Relaxed crystal structures

Hf3HgN (Cmcm), relaxed in r2SCAN+rVV10:
{"group": "Cmcm", "cell": {"a": 3.327, "b": 11.521, "c": 8.976}, "sites": [["Hf", "4c", 0, 0.0373, 0.25], ["Hf", "8f", 0, 0.3757, 0.041], ["Hg", "4c", 0, 0.7471, 0.25], ["N", "4a", 0, 0, 0]]}

Sr3GeN (Cmcm), relaxed in r2SCAN+rVV10:
{"group": "Cmcm", "cell": {"a": 3.794, "b": 13.639, "c": 10.309}, "sites": [["Sr", "4c", 0, 0.054, 0.25], ["Sr", "8f", 0, 0.3729, 0.0411], ["Ge", "4c", 0, 0.7446, 0.25], ["N", "4a", 0, 0, 0]]}

Ba3SnN (Pnma), relaxed in r2SCAN+rVV10:
{"group": "Pnma", "cell": {"a": 9.824, "b": 4.037, "c": 16.86}, "sites": [["Ba", "4c", 0.1826, 0.25, -0.0067], ["Ba", "4c", 0.2733, 0.25, 0.2989], ["Ba", "4c", 0.0288, 0.25, 0.5964], ["Sn", "4c", 0.4219, 0.25, 0.6665], ["N", "4c", 0.1447, 0.25, 0.4417]]}

Ba3TlN (Pnma), relaxed in r2SCAN:
{"group": "Pnma", "cell": {"a": 10.19, "b": 3.996, "c": 17.128}, "sites": [["Ba", "4c", 0.1895, 0.25, -0.0047], ["Ba", "4c", 0.2667, 0.25, 0.2974], ["Ba", "4c", 0.0224, 0.25, 0.595], ["Tl", "4c", 0.4311, 0.25, 0.6681], ["N", "4c", 0.1445, 0.25, 0.4427]]}

Sr3GeN (Pnma), relaxed in r2SCAN:
{"group": "Pnma", "cell": {"a": 9.151, "b": 3.857, "c": 15.362}, "sites": [["Sr", "4c", 0.1803, 0.25, -0.0006], ["Sr", "4c", 0.2782, 0.25, 0.2955], ["Sr", "4c", 0.0218, 0.25, 0.5977], ["Ge", "4c", 0.4254, 0.25, 0.6686], ["N", "4c", 0.1504, 0.25, 0.4418]]}

Sr3GeN (Pnma), relaxed in r2SCAN+rVV10:
{"group": "Pnma", "cell": {"a": 9.086, "b": 3.839, "c": 15.312}, "sites": [["Sr", "4c", 0.1798, 0.25, -0.0008], ["Sr", "4c", 0.2791, 0.25, 0.2953], ["Sr", "4c", 0.0228, 0.25, 0.5981], ["Ge", "4c", 0.4244, 0.25, 0.6686], ["N", "4c", 0.1503, 0.25, 0.4415]]}

Ca3GeN (Pnma), relaxed in r2SCAN+rVV10:
{"group": "Pnma", "cell": {"a": 8.538, "b": 3.581, "c": 14.378}, "sites": [["Ca", "4c", 0.1821, 0.25, -0.0021], ["Ca", "4c", 0.2781, 0.25, 0.2968], ["Ca", "4c", 0.0217, 0.25, 0.5968], ["Ge", "4c", 0.4232, 0.25, 0.6682], ["N", "4c", 0.1506, 0.25, 0.4417]]}

Ca3AsN (Pnma), relaxed in r2SCAN+rVV10:
{"group": "Pnma", "cell": {"a": 7.787, "b": 3.981, "c": 13.559}, "sites": [["Ca", "4c", 0.1793, 0.25, 0.0043], ["Ca", "4c", 0.2933, 0.25, 0.2912], ["Ca", "4c", 0.0247, 0.25, 0.6005], ["As", "4c", 0.4138, 0.25, 0.6661], ["N", "4c", 0.1436, 0.25, 0.4371]]}

Sr3PbN (Pnma), relaxed in r2SCAN:
{"group": "Pnma", "cell": {"a": 9.474, "b": 3.923, "c": 16.013}, "sites": [["Sr", "4c", 0.188, 0.25, -0.0046], ["Sr", "4c", 0.2697, 0.25, 0.3005], ["Sr", "4c", 0.0227, 0.25, 0.594], ["Pb", "4c", 0.4261, 0.25, 0.6675], ["N", "4c", 0.1465, 0.25, 0.4424]]}

Ca3PbN (Pnma), relaxed in r2SCAN:
{"group": "Pnma", "cell": {"a": 8.899, "b": 3.67, "c": 15.084}, "sites": [["Ca", "4c", 0.1909, 0.25, -0.006], ["Ca", "4c", 0.2675, 0.25, 0.3025], ["Ca", "4c", 0.0221, 0.25, 0.5924], ["Pb", "4c", 0.425, 0.25, 0.6666], ["N", "4c", 0.1456, 0.25, 0.4426]]}

Ca3PbN (Pnma), relaxed in r2SCAN+rVV10:
{"group": "Pnma", "cell": {"a": 8.85, "b": 3.655, "c": 15.024}, "sites": [["Ca", "4c", 0.1906, 0.25, -0.006], ["Ca", "4c", 0.2686, 0.25, 0.3023], ["Ca", "4c", 0.0227, 0.25, 0.5929], ["Pb", "4c", 0.4241, 0.25, 0.6665], ["N", "4c", 0.1458, 0.25, 0.4424]]}

Ca3SnN (Pnma), relaxed in r2SCAN+rVV10:
{"group": "Pnma", "cell": {"a": 8.813, "b": 3.631, "c": 14.952}, "sites": [["Ca", "4c", 0.1893, 0.25, -0.0057], ["Ca", "4c", 0.2702, 0.25, 0.3017], ["Ca", "4c", 0.0226, 0.25, 0.5936], ["Sn", "4c", 0.4238, 0.25, 0.6667], ["N", "4c", 0.1463, 0.25, 0.4421]]}
